Relaxed structures from a DFT study of interstitial H near the interface of SiO2 on Si0.75Ge0.25(001) strained to Si

They can include metastable forms and reference structures, such as a clean host or a free molecule. Learned potentials proposed many of the starting structures, and made any amorphous part.

A periodic cell (Ge20H7O69Si113, net moment 1 μB), relaxed in r2SCAN:
209
Lattice="10.8886 0 0 0 10.8886 0 0.5327 0.1803 30.2467" pbc="T T T"
O 2.8 8.242 0.137
O 8.328 2.718 0.26
H 1.824 4.426 0.527
Si 4.465 4.075 0.627
Si 1.634 7.154 0.562
Si 3.936 9.345 0.622
Si 1.297 1.296 0.717
Si 7.256 1.569 0.768
Si 9.434 3.803 0.836
Si 7.457 7.382 0.764
Si 9.147 9.11 0.753
Si 2.619 5.22 1.59
Si 5.574 8.207 1.928
Si 2.833 0.053 1.982
Si 8.319 5.534 1.987
Si 0.097 8.222 1.982
Si 5.712 2.765 2.087
Si 8.286 10.847 2.097
Si 0.044 2.622 2.176
Si 4.22 1.413 3.34
Si 1.489 4.062 3.346
Si 4.21 6.802 3.267
Si 7.008 4.163 3.421
Si 9.705 6.814 3.385
Si 1.473 9.57 3.352
Si 6.844 9.551 3.408
Si 9.606 1.286 3.507
Si 2.88 2.768 4.726
Ge 5.521 5.455 4.744
Si 2.868 8.181 4.657
Si 8.294 8.194 4.712
Si 8.319 2.762 4.79
Ge 0.145 5.422 4.774
Ge 0.119 10.837 4.84
Ge 5.509 10.913 4.796
Ge 1.539 6.845 6.14
Si 4.154 9.508 6.15
Ge 1.518 1.403 6.158
Ge 6.933 1.415 6.182
Si 4.191 4.087 6.169
Si 9.667 4.066 6.19
Ge 6.943 6.849 6.151
Si 9.609 9.488 6.192
Si 8.302 5.434 7.527
Si 5.541 8.2 7.535
Si 11.003 8.164 7.536
Si 2.842 10.881 7.54
Si 11.017 2.733 7.569
Si 5.55 2.763 7.556
Si 2.868 5.455 7.551
Si 8.293 10.892 7.553
Si 4.184 1.389 8.879
Si 9.638 1.376 8.925
Si 1.514 4.077 8.905
Si 6.949 4.089 8.909
Si 4.204 6.836 8.92
Si 9.65 6.799 8.886
Si 1.475 9.521 8.896
Si 6.915 9.541 8.902
Si 8.294 8.168 10.227
Si 2.882 2.746 10.28
Si 8.299 2.751 10.301
Ge 5.572 5.444 10.3
Ge 11 5.41 10.279
Si 2.848 8.206 10.284
Ge 5.522 10.916 10.277
Ge 10.994 10.866 10.306
Ge 1.532 1.377 11.689
Ge 6.889 1.421 11.712
Si 4.218 4.074 11.704
Si 9.654 4.069 11.714
Ge 1.51 6.798 11.683
Ge 6.976 6.837 11.706
Si 9.594 9.478 11.655
Si 4.163 9.573 11.692
Si 10.933 8.108 13.018
Si 5.554 8.241 13.006
Si 8.222 10.828 12.996
Si 11.037 2.723 13.058
Si 2.908 5.437 13.078
Si 8.333 5.436 13.107
Si 2.856 10.909 13.144
Si 5.535 2.787 13.172
Si 9.604 1.293 14.262
Si 1.415 9.436 14.325
Si 1.552 4.062 14.419
Si 4.265 6.891 14.381
Si 6.877 9.532 14.439
Si 6.974 4.139 14.514
Si 9.644 6.804 14.51
Si 4.181 1.424 14.57
Si 10.893 10.755 15.599
Si 8.372 2.655 15.714
Si 2.802 8.164 15.709
Ge 11.087 5.415 15.829
Si 8.267 8.223 15.815
Ge 5.766 5.744 15.852
Ge 5.577 10.922 15.915
Si 3.022 2.977 15.955
O 1.069 0.891 16.312
Si 10.074 3.62 16.995
Si 4.204 4.606 17.093
Si 1.812 6.58 17.131
Si 3.953 9.618 17.104
Si 9.414 9.759 17.108
Si 7.295 1.165 17.164
Si 0.808 2.009 17.458
O 2.316 2.628 17.456
Ge 6.932 7.185 17.509
O 3.024 5.611 17.659
O 8.366 10.909 17.663
H 3.022 10.544 17.808
O 5.011 3.982 18.362
H 9.645 3.987 18.356
O 1.104 7.224 18.447
O 9.991 8.973 18.432
O 6.796 2.013 18.466
Si 5.333 8.57 18.621
O 11.206 1.215 18.78
Si 6.314 3.413 19.121
O 7.542 4.48 19.155
O 9.589 6.421 19.191
Si 10.63 7.678 19.18
Si 8.008 6.033 19.384
O 5.933 9.859 19.468
O 4.74 7.54 19.763
Si 10.923 1.238 20.368
O 5.841 3.124 20.624
O 9.332 1.177 20.728
O 11.038 8.137 20.675
O 0.671 2.605 20.916
O 4.653 0.798 21.033
O 7.747 6.339 20.971
Si 5.64 10.412 20.969
O 0.704 10.777 20.982
O 3.257 2.975 21.267
Si 4.554 7.672 21.373
Si 4.718 2.353 21.486
O 1.586 4.971 21.648
Si 10.937 9.44 21.629
O 7.041 10.891 21.589
O 3.031 7.272 21.735
Si 1.779 3.352 21.815
O 4.931 9.198 21.788
Si 8.597 0.257 21.855
O 9.358 9.717 21.886
O 5.511 6.663 22.186
Si 7.013 6.119 22.405
Si 2.329 6.076 22.568
O 7.002 4.562 22.874
O 5.224 2.535 23.016
O 0.797 9.164 23.024
O 8.742 0.979 23.285
O 1.514 2.833 23.32
O 3.474 5.249 23.36
O 7.686 6.994 23.59
O 1.344 6.693 23.683
Si 6.22 3.513 23.844
H 1.966 3.244 24.065
Si 0.661 8.062 24.196
O 10.01 7.746 24.472
Si 8.107 1.221 24.742
O 7.223 2.577 24.697
O 5.353 4.381 24.903
Si 3.931 5.135 24.896
Si 8.573 7.224 24.924
O 7.207 10.814 25.167
O 1.339 8.612 25.538
O 2.764 4.23 25.576
O 4.059 6.597 25.558
O 8.702 5.806 25.712
O 9.348 1.448 25.754
O 7.961 8.366 25.907
O 5.447 8.85 25.968
H 2.816 10.599 26.068
Si 6.899 9.564 26.165
O 0.774 2.72 26.421
Si 4.548 7.679 26.662
Si 2.138 9.446 26.669
Si 10.168 2.255 26.882
Si 2.05 3.598 26.882
O 9.352 3.624 27.21
Si 8.972 5.205 27.193
O 3.249 8.417 27.292
O 3.133 2.644 27.606
O 5.306 4.166 27.645
O 6.956 10.178 27.671
O 10.196 6.064 27.847
O 5.397 6.847 27.775
O 1.098 9.985 27.79
O 5.399 1.442 27.903
O 1.645 4.815 27.856
O 7.616 5.393 28.046
O 10.352 1.214 28.118
Si 4.611 2.815 28.235
Si 6.035 5.459 28.326
Si 6.167 0.252 28.708
Si 0.562 5.593 28.77
Si 11.028 10.792 28.811
O 9.921 9.769 29.424
O 1.318 6.84 29.475
O 5.102 10.235 29.532
H 7.715 7.32 29.576
O 7.212 0.977 29.697
O 4.545 3.049 29.836
O 10.834 4.541 29.823
O 5.795 5.358 29.934
H 2.392 2.403 29.979
O 0.969 0.365 30.116

A periodic cell (Ge20H7O69Si113, charge -1), relaxed in r2SCAN:
209
Lattice="10.8886 0 0 0 10.8886 0 0.5327 0.1803 30.2467" pbc="T T T"
O 8.329 2.695 0.241
O 2.71 8.091 0.212
Si 3.831 9.204 0.606
Si 1.299 1.28 0.712
Si 4.439 4.131 0.669
Si 1.45 6.891 0.676
Si 7.255 1.558 0.776
Si 9.46 3.805 0.764
Si 7.463 7.392 0.766
Si 9.15 9.12 0.766
H 0.388 5.776 1.238
Si 2.885 5.438 1.875
Si 8.359 5.535 1.945
Si 5.572 8.21 1.928
Si 2.837 0.016 1.955
Si 0.102 8.254 1.99
Si 0.074 2.659 2.134
Si 5.708 2.77 2.067
Si 8.307 10.863 2.109
Si 4.219 1.399 3.312
Si 1.546 4.088 3.297
Si 4.253 6.778 3.28
Si 7.028 4.175 3.388
Si 9.704 6.842 3.366
Si 1.47 9.588 3.357
Si 6.851 9.557 3.398
Si 9.648 1.318 3.493
Si 2.887 8.187 4.643
Si 2.886 2.763 4.705
Ge 0.161 5.429 4.723
Si 8.295 8.196 4.713
Ge 5.517 0.032 4.782
Si 8.337 2.777 4.767
Ge 5.571 5.46 4.761
Ge 0.138 10.861 4.846
Si 4.21 4.084 6.147
Ge 1.548 6.845 6.113
Si 4.164 9.511 6.137
Ge 1.537 1.415 6.163
Ge 6.949 1.425 6.158
Si 9.69 4.083 6.163
Ge 6.964 6.855 6.166
Si 9.617 9.5 6.177
Si 5.566 2.767 7.541
Si 8.33 5.441 7.521
Si 2.882 5.457 7.528
Si 5.551 8.207 7.531
Si 11.016 8.169 7.514
Si 2.859 10.883 7.533
Si 8.303 10.902 7.539
Si 0.14 2.749 7.557
Si 4.202 1.392 8.867
Si 9.649 1.386 8.91
Si 1.529 4.087 8.892
Si 6.967 4.094 8.893
Si 4.211 6.84 8.906
Si 9.671 6.808 8.878
Si 1.488 9.522 8.882
Si 6.927 9.55 8.891
Si 8.307 8.175 10.214
Si 2.896 2.751 10.265
Si 8.312 2.758 10.291
Ge 5.584 5.448 10.283
Ge 11.019 5.42 10.271
Si 2.857 8.208 10.274
Ge 5.536 10.921 10.27
Ge 11.004 10.871 10.288
Si 9.605 9.484 11.642
Ge 1.544 1.381 11.673
Ge 6.902 1.427 11.703
Si 4.231 4.078 11.691
Si 9.668 4.077 11.702
Ge 1.524 6.803 11.679
Ge 6.987 6.842 11.691
Si 4.174 9.577 11.68
Si 11.05 2.727 13.045
Si 10.942 8.114 13.008
Si 5.565 8.244 12.994
Si 8.234 10.833 12.986
Si 2.922 5.439 13.069
Si 8.343 5.441 13.094
Si 2.865 10.914 13.132
Si 5.545 2.792 13.162
Si 9.617 1.297 14.251
Si 1.424 9.441 14.314
Si 1.564 4.063 14.411
Si 4.277 6.894 14.371
Si 6.887 9.535 14.426
Si 6.985 4.143 14.503
Si 9.652 6.808 14.501
Si 4.19 1.429 14.56
Si 10.902 10.758 15.588
Si 8.383 2.658 15.702
Si 2.809 8.165 15.696
Ge 11.096 5.417 15.818
Ge 5.774 5.745 15.844
Si 8.274 8.225 15.808
Ge 5.586 10.925 15.902
Si 3.029 2.977 15.951
O 1.078 0.89 16.311
Si 10.084 3.622 16.986
Si 7.305 1.169 17.149
Si 4.212 4.608 17.085
Si 1.82 6.582 17.12
Si 3.959 9.622 17.086
Si 9.422 9.762 17.096
Si 0.815 2.009 17.453
O 2.322 2.628 17.455
Ge 6.936 7.189 17.503
O 3.032 5.614 17.653
O 8.374 10.912 17.656
H 3.031 10.546 17.796
H 9.654 3.99 18.348
O 5.019 3.989 18.359
O 1.111 7.227 18.438
O 9.999 8.979 18.422
O 6.808 2.02 18.452
Si 5.33 8.573 18.606
O 11.205 1.21 18.773
Si 6.325 3.417 19.111
O 7.552 4.486 19.15
O 9.597 6.428 19.185
Si 10.638 7.683 19.169
Si 8.013 6.041 19.377
O 5.924 9.865 19.455
O 4.731 7.547 19.75
Si 10.927 1.241 20.362
O 5.858 3.119 20.613
O 9.338 1.186 20.732
O 11.049 8.143 20.665
O 0.681 2.613 20.892
O 4.652 0.804 21.03
O 7.753 6.347 20.964
Si 5.636 10.416 20.957
O 0.706 10.782 20.983
O 3.269 2.99 21.236
Si 4.55 7.674 21.361
Si 4.725 2.362 21.474
O 1.59 4.976 21.638
Si 10.938 9.441 21.624
O 7.042 10.892 21.565
O 3.028 7.279 21.728
Si 8.595 0.254 21.848
Si 1.79 3.357 21.794
O 4.93 9.201 21.777
O 9.355 9.714 21.862
O 5.51 6.661 22.163
Si 7.014 6.129 22.399
Si 2.327 6.081 22.564
O 7.01 4.571 22.864
O 5.22 2.555 23.004
O 0.783 9.162 23.025
O 8.724 0.956 23.285
O 1.534 2.818 23.29
O 3.476 5.259 23.351
O 7.674 7.018 23.579
O 1.33 6.694 23.669
Si 6.225 3.524 23.837
H 1.993 3.21 24.043
Si 0.649 8.06 24.201
O 9.998 7.742 24.472
Si 8.081 1.201 24.743
O 7.22 2.573 24.679
O 5.366 4.399 24.891
Si 3.921 5.113 24.892
Si 8.552 7.236 24.926
O 7.155 10.81 25.159
O 2.777 4.141 25.514
O 1.335 8.606 25.535
O 4.007 6.562 25.581
O 8.657 5.808 25.694
O 9.321 1.407 25.752
O 7.948 8.387 25.902
O 5.426 8.81 25.948
H 2.807 10.586 26.073
Si 6.857 9.561 26.169
O 0.763 2.658 26.368
Si 4.524 7.653 26.671
Si 2.126 9.437 26.681
Si 2.031 3.551 26.83
Si 10.154 2.232 26.864
O 9.345 3.614 27.141
Si 8.955 5.193 27.17
O 3.239 8.411 27.295
O 3.103 2.628 27.602
O 5.288 4.141 27.665
O 1.605 4.805 27.726
O 6.887 10.187 27.665
O 10.175 6.064 27.803
O 5.396 6.823 27.761
O 1.074 9.988 27.778
O 5.331 1.435 28.03
O 7.604 5.358 28.032
O 10.334 1.209 28.111
Si 4.551 2.826 28.293
Si 6.026 5.438 28.336
Si 0.558 5.567 28.703
Si 6.099 0.201 28.769
Si 11.01 10.787 28.815
O 1.383 6.776 29.368
O 9.902 9.769 29.424
O 5.041 10.128 29.53
H 7.721 7.347 29.572
O 10.818 4.434 29.673
O 7.168 0.895 29.758
O 4.407 3.157 29.87
O 5.807 5.362 29.942
H 2.364 2.383 29.956
O 0.948 0.364 30.114

A periodic cell (Ge20H7O69Si113, charge -1), relaxed in r2SCAN:
209
Lattice="10.8886 0 0 0 10.8886 0 0.5327 0.1803 30.2467" pbc="T T T"
O 2.756 8.394 0.003
O 8.405 2.771 0.2
Si 1.498 7.395 0.337
Si 3.935 9.409 0.594
Si 1.305 1.335 0.709
Si 7.337 1.616 0.732
Si 4.498 4.048 0.657
Si 9.126 9.146 0.742
Si 9.473 3.872 0.828
Si 7.455 7.409 0.759
H 2.144 6.126 0.922
Si 5.553 8.226 1.905
Si 2.853 0.101 1.969
Si 8.325 5.561 1.986
Si 0.063 8.294 1.951
Si 5.787 2.766 2.06
Si 8.302 10.87 2.079
Si 0.047 2.645 2.152
Si 3.098 5.09 2.168
Si 4.252 1.455 3.32
Si 4.254 6.797 3.296
Si 1.495 9.593 3.324
Si 1.488 4.005 3.405
Si 7.027 4.187 3.422
Si 9.727 6.84 3.356
Si 6.848 9.564 3.38
Si 9.62 1.31 3.503
Si 2.876 8.191 4.634
Si 2.902 2.755 4.742
Si 8.319 8.215 4.673
Si 8.329 2.777 4.782
Ge 0.125 5.417 4.754
Ge 5.569 5.483 4.774
Ge 0.146 10.855 4.826
Ge 5.505 10.911 4.772
Ge 1.547 6.837 6.114
Si 4.167 9.493 6.137
Ge 1.564 1.38 6.188
Ge 6.94 1.412 6.161
Si 4.21 4.098 6.159
Si 9.68 4.057 6.197
Ge 7.006 6.862 6.165
Si 9.628 9.495 6.162
Si 5.557 2.759 7.54
Si 2.878 5.45 7.537
Si 8.333 5.424 7.538
Si 5.561 8.197 7.521
Si 11.011 8.157 7.508
Si 8.305 10.887 7.529
Si 0.145 2.721 7.56
Si 2.866 10.834 7.552
Si 4.196 1.379 8.865
Si 9.646 1.372 8.904
Si 1.527 4.072 8.892
Si 6.96 4.08 8.894
Si 4.214 6.837 8.9
Si 9.673 6.797 8.879
Si 1.488 9.491 8.889
Si 6.929 9.54 8.884
Si 8.302 8.162 10.209
Si 2.891 2.735 10.264
Si 8.309 2.742 10.285
Ge 5.573 5.432 10.28
Ge 11.019 5.406 10.273
Si 2.856 8.19 10.279
Ge 10.997 10.849 10.283
Ge 5.537 10.912 10.266
Si 9.6 9.465 11.642
Ge 1.536 1.365 11.669
Ge 6.905 1.415 11.705
Si 4.224 4.06 11.692
Si 9.663 4.061 11.698
Ge 1.53 6.784 11.688
Ge 6.982 6.827 11.687
Si 4.171 9.566 11.676
Si 11.041 2.711 13.04
Si 10.938 8.096 13.004
Si 5.559 8.229 12.988
Si 8.232 10.814 12.984
Si 2.918 5.416 13.072
Si 8.337 5.425 13.088
Si 2.86 10.898 13.125
Si 5.541 2.776 13.156
Si 9.612 1.282 14.248
Si 1.419 9.427 14.308
Si 1.555 4.045 14.407
Si 4.269 6.881 14.365
Si 6.882 9.52 14.42
Si 4.184 1.417 14.549
Si 6.981 4.129 14.497
Si 9.645 6.793 14.494
Si 10.897 10.743 15.585
Si 8.378 2.644 15.698
Si 2.802 8.152 15.693
Ge 11.089 5.402 15.815
Ge 5.768 5.733 15.836
Si 8.268 8.212 15.801
Si 3.025 2.965 15.94
Ge 5.581 10.916 15.892
O 1.074 0.868 16.316
Si 10.079 3.606 16.984
Si 7.298 1.156 17.145
Si 4.205 4.598 17.075
Si 1.812 6.569 17.116
Si 3.953 9.616 17.076
Si 9.414 9.749 17.091
Si 0.817 1.998 17.447
O 2.325 2.614 17.448
Ge 6.926 7.178 17.494
O 3.025 5.6 17.65
O 8.367 10.899 17.655
H 3.029 10.536 17.796
H 9.649 3.968 18.348
O 5.009 3.975 18.352
O 1.104 7.211 18.439
O 9.991 8.966 18.421
O 6.8 2.005 18.453
Si 5.324 8.568 18.594
O 0.339 1.212 18.783
Si 6.314 3.404 19.103
O 7.541 4.474 19.152
O 9.586 6.412 19.18
Si 10.627 7.667 19.162
Si 8 6.031 19.364
O 5.925 9.851 19.457
O 4.707 7.548 19.737
Si 10.92 1.228 20.362
O 5.841 3.111 20.608
O 9.323 1.165 20.698
O 11.028 8.125 20.664
O 0.659 2.589 20.938
O 4.638 0.793 21.024
O 7.739 6.347 20.953
Si 5.626 10.407 20.952
O 0.69 10.765 20.988
O 3.252 2.974 21.248
Si 4.529 7.672 21.344
Si 4.713 2.35 21.468
Si 10.914 9.424 21.617
O 7.024 10.893 21.576
O 1.578 4.96 21.652
O 3.009 7.272 21.721
Si 8.583 0.252 21.827
Si 1.779 3.342 21.815
O 4.914 9.194 21.773
O 9.332 9.706 21.861
O 5.485 6.653 22.144
Si 6.99 6.129 22.378
Si 2.322 6.072 22.562
O 6.987 4.574 22.854
O 5.214 2.541 23
O 0.75 9.144 23.025
O 8.744 0.986 23.25
O 1.541 2.823 23.325
O 3.477 5.258 23.352
O 7.634 7.02 23.569
O 1.339 6.683 23.681
Si 6.212 3.522 23.825
H 1.988 3.249 24.065
Si 0.623 8.036 24.192
O 9.979 7.677 24.454
Si 8.107 1.229 24.707
O 7.228 2.588 24.663
O 5.35 4.381 24.893
Si 3.933 5.146 24.891
Si 8.519 7.222 24.909
O 7.198 10.825 25.117
O 4.072 6.612 25.543
O 1.274 8.593 25.542
O 2.759 4.248 25.566
O 9.348 1.449 25.719
O 8.587 5.796 25.69
O 7.952 8.393 25.885
O 5.442 8.876 25.956
H 2.762 10.594 25.975
Si 6.892 9.597 26.144
O 0.733 2.781 26.396
Si 4.538 7.708 26.646
Si 2.101 9.46 26.63
Si 10.14 2.273 26.858
Si 2.017 3.64 26.871
O 9.279 3.615 27.178
Si 8.884 5.19 27.167
O 3.23 8.448 27.245
O 3.077 2.671 27.61
O 5.216 4.219 27.648
O 6.957 10.252 27.628
O 1.611 4.881 27.815
O 10.117 6.053 27.784
O 5.37 6.89 27.779
O 1.089 10.026 27.756
O 5.377 1.504 27.904
O 7.549 5.377 28.045
O 10.346 1.243 28.091
Si 4.553 2.854 28.247
Si 5.972 5.489 28.344
Si 6.195 0.328 28.692
Si 0.517 5.685 28.698
Si 11.027 10.828 28.797
O 1.228 7.035 29.246
O 9.923 9.809 29.406
O 5.161 10.302 29.532
O 7.267 1.068 29.634
H 7.725 7.317 29.571
O 4.471 3.09 29.844
O 10.911 4.698 29.867
O 5.727 5.391 29.945
H 2.351 2.486 29.986
O 0.998 0.407 30.074

A periodic cell (Ge20H7O69Si113, charge +1), relaxed in r2SCAN:
209
Lattice="10.8886 0 0 0 10.8886 0 0.5327 0.1803 30.2467" pbc="T T T"
O 2.809 8.262 0.09
O 8.368 2.746 0.215
Si 1.468 7.41 0.374
Si 4.478 4.054 0.623
Si 3.957 9.376 0.609
Si 1.284 1.298 0.687
Si 7.291 1.595 0.714
Si 7.449 7.386 0.732
Si 9.106 9.14 0.72
Si 9.456 3.835 0.823
H 2.071 6.017 1.014
Si 5.582 8.219 1.91
Si 2.837 0.075 1.956
Si 8.312 5.543 1.964
Si 0.049 8.283 1.986
Si 5.744 2.754 2.06
Si 2.992 5.219 2.063
Si 8.284 10.876 2.074
Si 0.043 2.618 2.151
Si 4.241 1.408 3.322
Si 4.241 6.823 3.292
Si 1.495 9.586 3.339
Si 1.473 4.009 3.392
Si 7.015 4.168 3.407
Si 9.71 6.797 3.366
Si 6.855 9.562 3.389
Si 9.612 1.293 3.505
Si 2.905 2.732 4.745
Si 2.865 8.19 4.667
Si 8.311 8.201 4.694
Si 8.321 2.766 4.784
Ge 0.144 5.426 4.782
Ge 5.552 5.45 4.764
Ge 0.125 10.838 4.832
Ge 5.522 10.912 4.791
Ge 1.544 6.846 6.144
Ge 6.966 6.857 6.148
Si 4.164 9.511 6.147
Ge 1.524 1.385 6.17
Ge 6.939 1.419 6.178
Si 4.198 4.087 6.172
Si 9.666 4.064 6.192
Si 9.616 9.488 6.185
Si 8.31 5.437 7.53
Si 5.554 8.203 7.531
Si 11.005 8.166 7.536
Si 2.852 10.871 7.548
Si 8.3 10.895 7.547
Si 0.136 2.732 7.566
Si 5.558 2.763 7.558
Si 2.876 5.455 7.552
Si 4.191 1.388 8.878
Si 9.645 1.375 8.922
Si 1.52 4.077 8.903
Si 6.955 4.091 8.908
Si 4.216 6.838 8.916
Si 9.658 6.8 8.888
Si 1.481 9.517 8.899
Si 6.923 9.546 8.898
Si 8.298 8.17 10.225
Si 2.888 2.746 10.278
Si 8.306 2.752 10.298
Ge 5.579 5.445 10.299
Ge 11.008 5.411 10.278
Si 2.856 8.203 10.282
Ge 5.53 10.917 10.276
Ge 11 10.867 10.304
Ge 1.538 1.379 11.687
Ge 6.896 1.424 11.709
Si 4.223 4.075 11.701
Si 9.66 4.07 11.711
Ge 1.518 6.797 11.682
Ge 6.982 6.839 11.704
Si 9.598 9.479 11.652
Si 4.169 9.573 11.688
Si 10.938 8.108 13.013
Si 5.559 8.242 13.003
Si 8.226 10.83 12.991
Si 11.042 2.725 13.056
Si 2.914 5.436 13.076
Si 8.338 5.438 13.103
Si 2.862 10.91 13.14
Si 5.541 2.79 13.168
Si 9.607 1.294 14.256
Si 1.421 9.436 14.318
Si 1.557 4.062 14.417
Si 4.27 6.892 14.377
Si 6.883 9.534 14.433
Si 6.98 4.142 14.511
Si 9.65 6.805 14.507
Si 4.188 1.427 14.564
Si 10.899 10.757 15.591
Si 8.378 2.658 15.709
Si 2.806 8.165 15.702
Ge 11.091 5.415 15.826
Ge 5.77 5.746 15.847
Si 8.274 8.226 15.809
Ge 5.582 10.925 15.907
Si 3.028 2.978 15.951
O 1.076 0.902 16.289
Si 10.081 3.62 16.993
Si 4.208 4.608 17.089
Si 1.815 6.583 17.128
Si 3.954 9.626 17.09
Si 9.421 9.763 17.104
Si 7.3 1.168 17.157
Si 0.815 2.006 17.449
O 2.323 2.626 17.45
Ge 6.934 7.191 17.501
O 3.028 5.613 17.652
O 8.37 10.911 17.654
H 3.022 10.553 17.79
O 5.016 3.986 18.356
H 9.648 3.987 18.353
O 1.107 7.227 18.443
O 9.995 8.976 18.425
O 6.8 2.017 18.456
Si 5.332 8.579 18.608
O 11.211 1.196 18.76
Si 6.319 3.415 19.114
O 7.547 4.483 19.146
O 9.591 6.423 19.18
Si 10.631 7.679 19.174
Si 8.01 6.036 19.371
O 5.929 9.867 19.455
O 4.732 7.548 19.746
Si 10.919 1.235 20.347
O 5.847 3.124 20.616
O 9.326 1.179 20.699
O 11.033 8.138 20.671
O 0.665 2.609 20.883
O 4.64 0.805 21.02
O 7.74 6.35 20.955
Si 5.63 10.422 20.955
O 0.695 10.78 20.98
O 3.254 2.99 21.235
Si 4.543 7.682 21.354
Si 4.71 2.361 21.467
O 1.578 4.976 21.623
Si 10.921 9.444 21.619
O 7.028 10.907 21.577
O 3.019 7.283 21.717
Si 8.587 0.265 21.828
Si 1.773 3.356 21.78
O 4.923 9.206 21.774
O 9.34 9.721 21.867
O 5.497 6.669 22.167
Si 6.999 6.129 22.384
Si 2.319 6.081 22.541
O 6.991 4.573 22.859
O 5.202 2.551 23.003
O 0.761 9.164 23.027
O 8.741 0.995 23.258
O 1.511 2.833 23.285
O 3.466 5.257 23.338
O 7.665 7.006 23.575
O 1.336 6.689 23.665
Si 6.206 3.525 23.823
H 1.984 3.236 24.019
Si 0.64 8.048 24.182
O 9.999 7.705 24.486
Si 8.088 1.228 24.704
O 7.21 2.587 24.677
O 5.348 4.393 24.894
Si 3.923 5.142 24.87
Si 8.543 7.223 24.911
O 7.184 10.818 25.119
O 1.315 8.596 25.531
O 2.76 4.227 25.552
O 4.038 6.599 25.551
O 9.314 1.439 25.743
O 8.631 5.803 25.712
O 7.945 8.377 25.892
O 5.43 8.859 25.942
H 2.778 10.612 26.022
Si 6.881 9.578 26.123
O 0.732 2.743 26.38
Si 4.529 7.695 26.635
Si 2.119 9.454 26.632
Si 2.014 3.609 26.837
Si 10.136 2.259 26.853
O 9.314 3.618 27.211
Si 8.9 5.188 27.179
O 3.238 8.443 27.274
O 3.067 2.651 27.606
O 5.226 4.19 27.65
O 6.935 10.217 27.625
O 1.603 4.842 27.801
O 5.369 6.873 27.77
O 1.095 9.983 27.779
O 5.354 1.475 27.924
O 10.113 6.052 27.858
O 10.353 1.229 28.099
O 7.556 5.362 28.056
Si 4.541 2.836 28.232
Si 5.975 5.475 28.317
Si 6.169 0.284 28.676
Si 0.523 5.612 28.709
Si 11.02 10.803 28.781
O 1.29 6.917 29.336
O 9.911 9.778 29.395
H 7.71 7.313 29.546
O 5.133 10.255 29.529
O 7.236 1.012 29.646
O 4.445 3.088 29.84
H 2.331 2.431 29.949
O 10.934 4.619 29.882
O 5.722 5.385 29.933
O 0.963 0.353 30.099
